Relaxed structures: Fd-3m Si(100) on I4/mmm Sr2ZnN2(001)

1 cell of Si(100) on 1 of Sr2ZnN2(001), with [01-1] along [010]; the film is strained by +0.0% and +0.0% in the plane and +0.0% along its normal. The learned potential PET-MAD placed the film on the substrate, for up to three pairs of terminations. DFT then relaxed up to 6 Å on each side of the interface, with the rest of the substrate held and the rest of the film rigid, and the same atoms of each slab alone.

The interface (H2N8Si17Sr8Zn4), relaxed in r2SCAN+rVV10:
39
Lattice="3.8412 0 0 0 3.8412 0 0 0 61.44" pbc="T T F"
Sr 0.005 0.002 6.833
N 1.924 1.92 7.123
Zn 1.922 1.922 8.943
N 1.92 1.92 10.767
Sr 3.837 0 10.949
Sr 1.921 1.921 13.293
N 0 0 13.489
Zn 0 0 15.316
N 0 0 17.142
Sr 1.921 1.921 17.338
Sr 0 0 19.685
N 1.921 1.921 19.881
Zn 1.921 1.921 21.708
N 1.921 1.921 23.534
Sr 0 0 23.73
Sr 1.92 1.92 26.073
N 0 3.839 26.271
Zn 3.84 0.006 28.084
N 3.839 3.84 29.979
Sr 1.919 1.914 30.094
Si 3.839 3.81 31.708
Si 1.919 0.036 33.051
Si 1.918 1.956 34.434
Si 3.839 1.955 35.799
Si 3.838 0.034 37.166
Si 1.918 0.034 38.524
Si 1.918 1.955 39.882
Si 3.838 1.955 41.24
Si 3.838 0.034 42.598
Si 1.918 0.034 43.956
Si 1.918 1.955 45.314
Si 3.838 1.955 46.672
Si 3.838 0.034 48.031
Si 1.919 0.037 49.384
Si 1.956 1.958 50.739
Si 0.04 1.963 52.096
Si 3.557 0.043 53.386
H 2.087 0.046 53.605
H 0.273 0.041 54.761

The strained slab of Fd-3m Si(100) alone (H2Si17), relaxed in r2SCAN+rVV10:
19
Lattice="3.8412 0 0 0 3.8412 0 0 0 38.4" pbc="T T F"
Si 3.835 0.628 7.791
Si 1.914 0.001 8.992
Si 1.915 1.934 10.384
Si 3.835 1.942 11.756
Si 3.836 0.021 13.125
Si 1.915 0.021 14.483
Si 1.915 1.941 15.841
Si 3.836 1.941 17.199
Si 3.836 0.021 18.557
Si 1.915 0.021 19.915
Si 1.915 1.941 21.273
Si 3.836 1.941 22.631
Si 3.836 0.021 23.99
Si 1.916 0.023 25.343
Si 1.953 1.944 26.698
Si 0.037 1.949 28.055
Si 3.554 0.029 29.344
H 2.085 0.033 29.564
H 0.271 0.027 30.72
